Relaxed structures: P21/m TiS3(001) on R-3m SrZrN2(10-14)

4 cells of TiS3(001) on 3 of SrZrN2(10-14), with [010] along [20-2-1]; the film is strained by +4.0% and +1.3% in the plane and −1.4% along its normal. The learned potential PET-MAD placed the film on the substrate, for up to three pairs of terminations. DFT then relaxed up to 6 Å on each side of the interface, with the rest of the substrate held and the rest of the film rigid, and the same atoms of each slab alone.

The interface (60 N, 72 S, 30 Sr, 24 Ti and 30 Zr atoms), relaxed in r2SCAN+rVV10:
216
Lattice="0 7.0762 0 -10.1092 0 0 0 0 61.44" pbc="T T F"
Sr -8.425 6.736 6.691
Sr -5.055 6.736 6.691
Sr -1.685 6.736 6.691
N -6.747 1.75 6.912
N -3.377 1.75 6.912
N -0.007 1.75 6.912
Zr -8.423 3.191 7.121
Zr -5.053 3.191 7.121
Zr -1.683 3.191 7.121
N -6.745 4.767 7.13
N -3.376 4.767 7.13
N -0.006 4.767 7.13
N -8.426 3.311 9.201
N -5.057 3.311 9.201
N -1.687 3.311 9.201
Zr -6.74 4.92 9.323
Zr -3.371 4.92 9.323
Zr -0.001 4.92 9.323
Sr -10.108 1.275 9.362
Sr -6.738 1.275 9.362
Sr -3.368 1.275 9.362
N -8.426 6.377 9.486
N -5.056 6.377 9.486
N -1.687 6.377 9.486
N -6.74 4.934 11.617
N -3.37 4.934 11.617
N 0 4.934 11.617
Sr -8.424 2.919 11.778
Sr -5.055 2.919 11.778
Sr -1.685 2.919 11.778
Zr -8.424 6.458 11.778
Zr -5.055 6.458 11.778
Zr -1.685 6.458 11.778
N -6.74 0.905 11.939
N -3.37 0.905 11.939
N 0 0.905 11.939
N -8.424 6.538 14.054
N -5.055 6.538 14.054
N -1.685 6.538 14.054
Zr -6.74 0.986 14.215
Zr -3.37 0.986 14.215
Zr 0 0.986 14.215
Sr -6.74 4.524 14.215
Sr -3.37 4.524 14.215
Sr 0 4.524 14.215
N -8.424 2.51 14.377
N -5.055 2.51 14.377
N -1.685 2.51 14.377
N -6.74 1.067 16.491
N -3.37 1.067 16.491
N 0 1.067 16.491
Zr -8.424 2.591 16.653
Zr -5.055 2.591 16.653
Zr -1.685 2.591 16.653
Sr -8.424 6.129 16.653
Sr -5.055 6.129 16.653
Sr -1.685 6.129 16.653
N -6.74 4.115 16.814
N -3.37 4.115 16.814
N 0 4.115 16.814
N -8.424 2.671 18.929
N -5.055 2.671 18.929
N -1.685 2.671 18.929
Sr -6.74 0.657 19.09
Sr -3.37 0.657 19.09
Sr 0 0.657 19.09
Zr -6.74 4.195 19.09
Zr -3.37 4.195 19.09
Zr 0 4.195 19.09
N -8.424 5.719 19.252
N -5.055 5.719 19.252
N -1.685 5.719 19.252
N -6.74 4.276 21.366
N -3.37 4.276 21.366
N 0 4.276 21.366
Sr -8.424 2.262 21.528
Sr -5.055 2.262 21.528
Sr -1.685 2.262 21.528
Zr -8.424 5.8 21.528
Zr -5.055 5.8 21.528
Zr -1.685 5.8 21.528
N -6.74 0.248 21.689
N -3.37 0.248 21.689
N 0 0.248 21.689
N -8.424 5.881 23.804
N -5.055 5.881 23.804
N -1.685 5.881 23.804
Zr -6.74 0.329 23.965
Zr -3.37 0.329 23.965
Zr 0 0.329 23.965
Sr -6.74 3.867 23.965
Sr -3.37 3.867 23.965
Sr 0 3.867 23.965
N -8.424 1.853 24.127
N -5.055 1.853 24.127
N -1.685 1.853 24.127
N -10.107 0.404 26.241
N -6.739 0.405 26.232
N -3.37 0.404 26.241
Zr -8.422 1.863 26.432
Zr -5.056 1.863 26.432
Zr -1.685 1.873 26.427
Sr -8.418 5.513 26.41
Sr -5.059 5.513 26.41
Sr -1.684 5.511 26.398
N -10.107 3.459 26.552
N -6.738 3.457 26.561
N -3.369 3.459 26.552
N -8.422 1.993 28.602
N -5.056 1.994 28.601
N -1.684 1.995 28.591
Zr -6.738 3.56 28.655
Zr -3.362 3.571 28.657
Zr -0.004 3.571 28.657
N -8.424 4.984 28.835
N -5.053 4.984 28.835
N -1.684 4.987 28.818
Sr -10.105 0.052 29.087
Sr -3.371 0.052 29.086
Sr -6.736 0.033 29.181
S -3.194 3.328 31.895
S -0.11 3.327 31.898
S -8.187 3.336 32.039
S -5.226 3.336 32.048
S -8.222 6.889 32.005
S -5.189 6.889 32.002
S -3.137 6.861 32.077
S -0.164 6.859 32.08
Ti -9.229 1.594 33.499
Ti -4.179 1.594 33.5
Ti -9.226 5.064 33.498
Ti -4.182 5.065 33.498
S -6.705 1.567 34.381
S -1.651 1.577 34.374
S -6.706 5.095 34.378
S -1.651 5.082 34.374
S -9.242 3.331 35.237
S -4.165 3.332 35.237
S -9.223 6.866 35.215
S -4.185 6.866 35.215
Ti -6.705 3.329 36.123
Ti -1.651 3.329 36.123
Ti -6.705 6.867 36.123
Ti -1.651 6.867 36.123
S -5.684 1.538 37.586
S -0.629 1.538 37.586
S -7.716 1.592 37.605
S -2.661 1.592 37.605
S -7.716 5.13 37.605
S -5.684 5.076 37.586
S -2.661 5.13 37.605
S -0.629 5.076 37.586
S -9.376 3.31 40.624
S -4.321 3.31 40.624
S -9.376 6.848 40.624
S -4.321 6.848 40.624
S -6.352 3.344 40.653
S -1.297 3.344 40.653
S -6.352 6.882 40.653
S -1.297 6.882 40.653
Ti -5.329 1.559 42.111
Ti -0.274 1.559 42.111
Ti -5.329 5.097 42.111
Ti -0.274 5.097 42.111
S -7.86 1.561 43.003
S -2.806 1.561 43.003
S -7.86 5.099 43.003
S -2.806 5.099 43.003
S -5.33 3.327 43.845
S -0.276 3.327 43.845
S -5.33 6.865 43.845
S -0.276 6.865 43.845
Ti -7.857 3.329 44.739
Ti -2.803 3.329 44.739
Ti -7.857 6.867 44.739
Ti -2.803 6.867 44.739
S -6.836 1.538 46.201
S -1.781 1.538 46.201
S -8.868 1.592 46.22
S -3.813 1.592 46.22
S -8.868 5.13 46.22
S -6.836 5.076 46.201
S -3.813 5.13 46.22
S -1.781 5.076 46.201
S -5.473 3.31 49.239
S -0.419 3.31 49.239
S -5.473 6.848 49.239
S -0.419 6.848 49.239
S -7.504 3.344 49.269
S -2.449 3.344 49.269
S -7.504 6.882 49.269
S -2.449 6.882 49.269
Ti -6.481 1.559 50.726
Ti -1.427 1.559 50.726
Ti -6.481 5.097 50.726
Ti -1.427 5.097 50.726
S -9.006 1.558 51.615
S -3.952 1.558 51.615
S -9.006 5.096 51.615
S -3.952 5.096 51.615
S -6.477 3.326 52.443
S -1.423 3.326 52.443
S -6.477 6.864 52.443
S -1.423 6.864 52.443
Ti -9.006 3.327 53.339
Ti -3.951 3.327 53.339
Ti -9.006 6.866 53.339
Ti -3.951 6.866 53.339
S -7.992 1.544 54.808
S -2.937 1.544 54.808
S -10.022 1.571 54.801
S -4.968 1.571 54.801
S -10.022 5.109 54.801
S -7.992 5.082 54.808
S -4.968 5.109 54.801
S -2.937 5.082 54.808

The strained slab of P21/m TiS3(001) alone (72 S and 24 Ti atoms), relaxed in r2SCAN+rVV10:
96
Lattice="0 7.0762 0 -10.1092 0 0 0 0 35.84" pbc="T T F"
S -8.213 3.313 6.511
S -5.192 3.321 6.515
S -3.158 3.312 6.51
S -0.137 3.319 6.516
S -3.158 6.85 6.511
S -8.213 6.851 6.511
S -5.192 6.859 6.515
S -0.137 6.857 6.516
Ti -9.227 1.547 7.987
Ti -4.173 1.547 7.987
Ti -9.227 5.085 7.987
Ti -4.173 5.085 7.987
S -6.702 1.547 8.879
S -1.648 1.547 8.879
S -6.702 5.085 8.879
S -1.648 5.085 8.879
S -9.227 3.316 9.729
S -4.173 3.316 9.728
S -9.227 6.854 9.729
S -4.173 6.854 9.728
Ti -6.702 3.315 10.62
Ti -1.647 3.315 10.62
Ti -6.702 6.853 10.62
Ti -1.647 6.853 10.62
S -5.68 1.524 12.083
S -0.625 1.524 12.083
S -7.712 1.578 12.101
S -2.657 1.578 12.101
S -7.712 5.116 12.101
S -5.68 5.062 12.083
S -2.657 5.116 12.101
S -0.625 5.062 12.083
S -9.372 3.296 15.12
S -6.348 3.33 15.15
S -4.318 3.296 15.12
S -1.294 3.33 15.15
S -9.372 6.834 15.12
S -4.318 6.834 15.12
S -6.348 6.868 15.15
S -1.294 6.868 15.15
Ti -5.325 1.544 16.608
Ti -0.271 1.544 16.608
Ti -5.325 5.082 16.608
Ti -0.271 5.082 16.608
S -7.857 1.547 17.5
S -2.802 1.547 17.5
S -7.857 5.085 17.5
S -2.802 5.085 17.5
S -5.327 3.313 18.342
S -0.272 3.313 18.342
S -5.327 6.851 18.342
S -0.272 6.851 18.342
Ti -7.854 3.315 19.235
Ti -2.799 3.315 19.235
Ti -7.854 6.853 19.235
Ti -2.799 6.853 19.235
S -6.832 1.524 20.698
S -1.778 1.524 20.698
S -8.864 1.578 20.717
S -3.809 1.578 20.717
S -8.864 5.116 20.717
S -6.832 5.062 20.698
S -3.809 5.116 20.717
S -1.778 5.062 20.698
S -5.47 3.296 23.736
S -0.415 3.296 23.736
S -5.47 6.834 23.736
S -0.415 6.834 23.736
S -7.5 3.33 23.765
S -2.446 3.33 23.765
S -7.5 6.868 23.765
S -2.446 6.868 23.765
Ti -6.478 1.544 25.223
Ti -1.423 1.544 25.223
Ti -6.478 5.082 25.223
Ti -1.423 5.082 25.223
S -9.003 1.544 26.112
S -3.948 1.544 26.112
S -9.003 5.082 26.112
S -3.948 5.082 26.112
S -6.474 3.312 26.939
S -1.419 3.312 26.939
S -6.474 6.85 26.939
S -1.419 6.85 26.939
Ti -9.002 3.313 27.836
Ti -3.948 3.313 27.836
Ti -9.002 6.851 27.836
Ti -3.948 6.851 27.836
S -7.988 1.53 29.305
S -2.933 1.53 29.305
S -10.019 1.557 29.298
S -4.964 1.557 29.298
S -10.019 5.095 29.298
S -7.988 5.068 29.305
S -4.964 5.095 29.298
S -2.933 5.068 29.305
